Relaxed structures from a DFT study of cyclo[CH2CH2CH2CHCH2CH2CHCH] adsorbed on Ru(0001)

They can include metastable forms and reference structures, such as a clean host or a free molecule. Learned potentials proposed many of the starting structures, and made any amorphous part.

A slab (C8H13Ru64), relaxed in rev-vdW-DF2 with the first 32 atoms held:
85
Lattice="10.8425 0 0 -5.4212 9.3898 0 0 0 25" pbc="T T F"
Ru 0 1.565 6
Ru 2.711 1.565 6
Ru 5.421 1.565 6
Ru 8.132 1.565 6
Ru -1.355 3.912 6
Ru 1.355 3.912 6
Ru 4.066 3.912 6
Ru 6.777 3.912 6
Ru -2.711 6.26 6
Ru 0 6.26 6
Ru 2.711 6.26 6
Ru 5.421 6.26 6
Ru -4.066 8.607 6
Ru -1.355 8.607 6
Ru 1.355 8.607 6
Ru 4.066 8.607 6
Ru 1.355 0.783 8.138
Ru 4.066 0.783 8.138
Ru 6.777 0.783 8.138
Ru 9.487 0.783 8.138
Ru 0 3.13 8.138
Ru 2.711 3.13 8.138
Ru 5.421 3.13 8.138
Ru 8.132 3.13 8.138
Ru -1.355 5.477 8.138
Ru 1.355 5.477 8.138
Ru 4.066 5.477 8.138
Ru 6.777 5.477 8.138
Ru -2.711 7.825 8.138
Ru 0 7.825 8.138
Ru 2.711 7.825 8.138
Ru 5.421 7.825 8.138
Ru 2.704 6.253 10.248
Ru 0.005 1.554 10.28
Ru 2.714 1.558 10.274
Ru 5.428 1.561 10.265
Ru 8.14 1.561 10.262
Ru -1.346 3.9 10.26
Ru 1.36 3.934 10.27
Ru 4.064 3.899 10.263
Ru 6.786 3.909 10.26
Ru -2.712 6.249 10.272
Ru 0.027 6.247 10.263
Ru 5.436 6.25 10.271
Ru -4.062 8.596 10.275
Ru -1.352 8.608 10.271
Ru 1.357 8.591 10.277
Ru 4.073 8.612 10.266
Ru 1.357 0.746 12.329
Ru 4.06 0.796 12.327
Ru 6.773 0.798 12.319
Ru 9.486 0.785 12.325
Ru 0.01 3.085 12.333
Ru 2.716 3.084 12.321
Ru 5.445 3.112 12.319
Ru 8.111 3.106 12.322
Ru 4.054 5.429 12.332
Ru -1.324 5.452 12.332
Ru 6.775 5.472 12.329
Ru -2.733 7.83 12.321
Ru 5.453 7.831 12.325
Ru -0.014 7.879 12.322
Ru 2.703 7.848 12.361
Ru 1.334 5.562 12.721
H -1.317 5.266 14.131
H 4.001 5.508 14.162
H 3.055 7.556 14.212
C -0.145 5.363 14.34
C 2.828 5.41 14.3
C 2.236 6.739 14.352
H 0.148 3.173 14.469
H -0.707 7.418 14.654
H 2.965 3.343 14.819
C 0.094 4.078 15.138
C -0.128 6.641 15.2
C 2.684 4.292 15.326
C 1.282 7.185 15.446
H 1.253 8.286 15.463
H -0.788 3.873 15.778
C 1.336 4.097 16.028
H 3.461 4.43 16.105
H -0.675 6.48 16.151
H 1.681 6.865 16.424
H 1.386 3.139 16.571
H 1.196 4.87 16.8

A slab (C8H13Ru64), relaxed in rev-vdW-DF2 with the first 32 atoms held:
85
Lattice="10.8425 0 0 -5.4212 9.3898 0 0 0 25" pbc="T T F"
Ru 0 1.565 6
Ru 2.711 1.565 6
Ru 5.421 1.565 6
Ru 8.132 1.565 6
Ru -1.355 3.912 6
Ru 1.355 3.912 6
Ru 4.066 3.912 6
Ru 6.777 3.912 6
Ru -2.711 6.26 6
Ru 0 6.26 6
Ru 2.711 6.26 6
Ru 5.421 6.26 6
Ru -4.066 8.607 6
Ru -1.355 8.607 6
Ru 1.355 8.607 6
Ru 4.066 8.607 6
Ru 1.355 0.783 8.138
Ru 4.066 0.783 8.138
Ru 6.777 0.783 8.138
Ru 9.487 0.783 8.138
Ru 0 3.13 8.138
Ru 2.711 3.13 8.138
Ru 5.421 3.13 8.138
Ru 8.132 3.13 8.138
Ru -1.355 5.477 8.138
Ru 1.355 5.477 8.138
Ru 4.066 5.477 8.138
Ru 6.777 5.477 8.138
Ru -2.711 7.825 8.138
Ru 0 7.825 8.138
Ru 2.711 7.825 8.138
Ru 5.421 7.825 8.138
Ru 4.055 3.903 10.239
Ru -0.006 1.567 10.261
Ru 2.728 1.572 10.25
Ru 5.413 1.565 10.275
Ru 8.14 1.562 10.268
Ru -1.353 3.909 10.276
Ru 1.386 3.897 10.287
Ru 6.796 3.914 10.266
Ru -2.709 6.254 10.274
Ru 0.005 6.256 10.278
Ru 2.71 6.257 10.265
Ru 5.424 6.266 10.271
Ru -4.067 8.595 10.265
Ru -1.343 8.606 10.257
Ru 1.359 8.604 10.268
Ru 4.076 8.604 10.262
Ru 1.352 0.801 12.318
Ru 6.793 0.759 12.323
Ru 9.459 0.775 12.329
Ru -0.034 3.147 12.325
Ru 5.451 3.123 12.319
Ru 8.145 3.131 12.328
Ru 4.05 5.447 12.331
Ru -1.37 5.481 12.33
Ru 1.322 5.5 12.333
Ru 6.802 5.504 12.323
Ru -2.714 7.795 12.318
Ru 0.005 7.829 12.329
Ru 2.71 7.846 12.328
Ru 5.419 7.823 12.332
Ru 4.086 0.784 12.399
Ru 2.686 3.131 12.601
H 1.453 0.796 14.083
H 4.085 5.257 14.121
C 2.152 1.773 14.234
H 5.622 3.427 14.246
C 3.54 4.205 14.292
C 3.502 1.181 14.476
H 1.667 5.214 14.736
H 3.45 0.131 14.825
H 0.331 2.732 14.858
C 4.698 3.415 14.923
C 1.278 2.405 15.338
C 2.471 4.677 15.29
H 5.429 1.448 15.383
C 4.456 1.966 15.355
H 5.112 3.995 15.775
H 0.983 1.606 16.047
H 2.913 5.437 15.966
C 1.856 3.57 16.137
H 4.078 1.951 16.394
H 1.044 4.002 16.746
H 2.604 3.204 16.856

A slab (C8H13Ru64), relaxed in rev-vdW-DF2 with the first 32 atoms held:
85
Lattice="10.8425 0 0 -5.4212 9.3898 0 0 0 25" pbc="T T F"
Ru 0 1.565 6
Ru 2.711 1.565 6
Ru 5.421 1.565 6
Ru 8.132 1.565 6
Ru -1.355 3.912 6
Ru 1.355 3.912 6
Ru 4.066 3.912 6
Ru 6.777 3.912 6
Ru -2.711 6.26 6
Ru 0 6.26 6
Ru 2.711 6.26 6
Ru 5.421 6.26 6
Ru -4.066 8.607 6
Ru -1.355 8.607 6
Ru 1.355 8.607 6
Ru 4.066 8.607 6
Ru 1.355 0.783 8.138
Ru 4.066 0.783 8.138
Ru 6.777 0.783 8.138
Ru 9.487 0.783 8.138
Ru 0 3.13 8.138
Ru 2.711 3.13 8.138
Ru 5.421 3.13 8.138
Ru 8.132 3.13 8.138
Ru -1.355 5.477 8.138
Ru 1.355 5.477 8.138
Ru 4.066 5.477 8.138
Ru 6.777 5.477 8.138
Ru -2.711 7.825 8.138
Ru 0 7.825 8.138
Ru 2.711 7.825 8.138
Ru 5.421 7.825 8.138
Ru 0.004 1.56 10.257
Ru 2.717 1.565 10.265
Ru 5.421 1.554 10.258
Ru 8.147 1.558 10.274
Ru -1.347 3.92 10.265
Ru 1.363 3.908 10.264
Ru 4.078 3.918 10.28
Ru 6.781 3.922 10.253
Ru -2.73 6.247 10.265
Ru 5.449 6.245 10.264
Ru 0.01 6.26 10.272
Ru 2.706 6.258 10.271
Ru -4.052 8.602 10.264
Ru -1.345 8.608 10.271
Ru 1.369 8.61 10.274
Ru 4.077 8.612 10.274
Ru 6.784 0.749 12.324
Ru 1.365 0.806 12.323
Ru 4.057 0.77 12.323
Ru 9.492 0.784 12.331
Ru 0.024 3.122 12.322
Ru 2.691 3.12 12.319
Ru 8.177 3.163 12.343
Ru -1.331 5.496 12.314
Ru 1.328 5.475 12.325
Ru 4.02 5.471 12.326
Ru -2.677 7.846 12.311
Ru 0.029 7.845 12.325
Ru 2.687 7.847 12.319
Ru 5.464 7.814 12.346
Ru 5.396 3.12 12.359
Ru 6.707 5.447 12.732
H 5.819 2.881 14.169
H 8.058 3.127 14.193
H 5.516 7.832 14.174
C 6.093 4.015 14.316
C 7.543 4.177 14.336
H 3.927 5.982 14.328
C 5.995 6.766 14.377
H -1.851 6.647 14.568
C 4.821 6.019 15.024
H -3.499 8.211 15.274
C 5.21 4.602 15.401
C -3.769 7.15 15.424
H 4.313 3.978 15.532
H -1.522 4.438 15.492
C -2.55 4.837 15.489
C -2.456 6.362 15.457
H 4.419 6.586 15.889
H -1.872 6.701 16.331
H 7.829 4.513 16.441
H 5.752 4.598 16.364
H 6.601 7.092 16.426

A slab (C8H13Ru64), relaxed in rev-vdW-DF2 with the first 32 atoms held:
85
Lattice="10.8425 0 0 -5.4212 9.3898 0 0 0 25" pbc="T T F"
Ru 0 1.565 6
Ru 2.711 1.565 6
Ru 5.421 1.565 6
Ru 8.132 1.565 6
Ru -1.355 3.912 6
Ru 1.355 3.912 6
Ru 4.066 3.912 6
Ru 6.777 3.912 6
Ru -2.711 6.26 6
Ru 0 6.26 6
Ru 2.711 6.26 6
Ru 5.421 6.26 6
Ru -4.066 8.607 6
Ru -1.355 8.607 6
Ru 1.355 8.607 6
Ru 4.066 8.607 6
Ru 1.355 0.783 8.138
Ru 4.066 0.783 8.138
Ru 6.777 0.783 8.138
Ru 9.487 0.783 8.138
Ru 0 3.13 8.138
Ru 2.711 3.13 8.138
Ru 5.421 3.13 8.138
Ru 8.132 3.13 8.138
Ru -1.355 5.477 8.138
Ru 1.355 5.477 8.138
Ru 4.066 5.477 8.138
Ru 6.777 5.477 8.138
Ru -2.711 7.825 8.138
Ru 0 7.825 8.138
Ru 2.711 7.825 8.138
Ru 5.421 7.825 8.138
Ru -0.004 1.558 10.256
Ru 2.728 1.563 10.258
Ru 5.425 1.559 10.278
Ru 8.159 1.552 10.264
Ru -1.341 3.907 10.261
Ru 1.355 3.908 10.269
Ru 4.081 3.908 10.279
Ru 6.775 3.914 10.278
Ru -2.701 6.258 10.279
Ru 0.003 6.254 10.263
Ru 2.713 6.258 10.278
Ru 5.426 6.255 10.28
Ru -4.06 8.595 10.27
Ru -1.352 8.608 10.261
Ru 1.364 8.604 10.261
Ru 4.074 8.612 10.257
Ru 1.364 0.76 12.338
Ru 4.095 0.769 12.325
Ru 6.754 0.775 12.318
Ru 2.729 3.143 12.343
Ru 5.417 3.126 12.329
Ru 8.12 3.139 12.33
Ru -1.365 5.499 12.318
Ru 1.375 5.526 12.325
Ru 4.072 5.484 12.331
Ru 6.775 5.498 12.337
Ru -2.694 7.804 12.328
Ru -0.006 7.83 12.326
Ru 2.713 7.812 12.319
Ru 5.412 7.79 12.325
Ru 9.469 0.82 12.395
Ru 0.036 3.157 12.416
H 1.292 0.258 14.11
C 1.231 2.589 14.25
H 8 3.006 14.3
H 2.254 3.094 14.294
H 8.04 0.535 14.471
C 9.028 1.059 14.513
C 0.206 3.582 14.525
H 0.646 4.588 14.646
C 1.36 1.188 14.822
C 8.707 2.463 15.014
H 4.58 8.607 15.04
H 2.398 1.091 15.179
C -1.023 3.444 15.401
H -1.487 4.445 15.443
C 9.865 0.221 15.484
C 0.396 0.74 15.929
H 8.027 2.382 15.891
H 9.27 0.06 16.408
H -0.702 3.234 16.438
H -4.528 9.305 16.465
H 0.3 1.556 16.66

A slab (C8H13Ru64), relaxed in rev-vdW-DF2 with the first 32 atoms held:
85
Lattice="10.8425 0 0 -5.4212 9.3898 0 0 0 25" pbc="T T F"
Ru 0 1.565 6
Ru 2.711 1.565 6
Ru 5.421 1.565 6
Ru 8.132 1.565 6
Ru -1.355 3.912 6
Ru 1.355 3.912 6
Ru 4.066 3.912 6
Ru 6.777 3.912 6
Ru -2.711 6.26 6
Ru 0 6.26 6
Ru 2.711 6.26 6
Ru 5.421 6.26 6
Ru -4.066 8.607 6
Ru -1.355 8.607 6
Ru 1.355 8.607 6
Ru 4.066 8.607 6
Ru 1.355 0.783 8.138
Ru 4.066 0.783 8.138
Ru 6.777 0.783 8.138
Ru 9.487 0.783 8.138
Ru 0 3.13 8.138
Ru 2.711 3.13 8.138
Ru 5.421 3.13 8.138
Ru 8.132 3.13 8.138
Ru -1.355 5.477 8.138
Ru 1.355 5.477 8.138
Ru 4.066 5.477 8.138
Ru 6.777 5.477 8.138
Ru -2.711 7.825 8.138
Ru 0 7.825 8.138
Ru 2.711 7.825 8.138
Ru 5.421 7.825 8.138
Ru -1.353 3.906 10.239
Ru 0.002 1.569 10.274
Ru 2.713 1.562 10.262
Ru 5.426 1.553 10.263
Ru 8.134 1.578 10.275
Ru 1.364 3.904 10.279
Ru 4.062 3.906 10.27
Ru 6.79 3.91 10.274
Ru -2.716 6.255 10.263
Ru 0.019 6.262 10.262
Ru 2.713 6.251 10.279
Ru 5.435 6.251 10.263
Ru -4.058 8.603 10.264
Ru -1.352 8.605 10.267
Ru 1.361 8.606 10.273
Ru 4.077 8.604 10.28
Ru 6.774 0.744 12.32
Ru 9.484 0.737 12.324
Ru 1.363 0.776 12.331
Ru 4.052 0.763 12.33
Ru 0.005 3.127 12.348
Ru 2.695 3.121 12.331
Ru 5.405 3.111 12.319
Ru -1.343 5.5 12.321
Ru 1.389 5.484 12.329
Ru 4.043 5.474 12.323
Ru 0.012 7.838 12.321
Ru 2.708 7.821 12.328
Ru 5.417 7.831 12.325
Ru -2.704 7.858 12.314
Ru 6.773 5.481 12.386
Ru 8.11 3.103 12.46
H -0.983 5.747 14.148
H 5.436 2.852 14.261
H -0.556 3.162 14.293
C -1.613 3.597 14.276
C 6.702 5.677 14.55
H 8.734 1.577 14.633
C 8.262 2.575 14.588
H 6.29 6.708 14.593
C -1.567 5.004 14.825
H 4.647 5.073 14.854
C 5.779 3.304 15.242
C 5.652 4.82 15.255
C -2.814 5.728 15.332
H -2.511 6.787 15.419
C 7.114 2.641 15.593
H -0.809 5.005 15.637
H 6.88 1.591 15.835
H 5.011 2.899 15.925
H 5.626 5.137 16.321
H -3.006 5.389 16.369
H 7.494 3.086 16.533
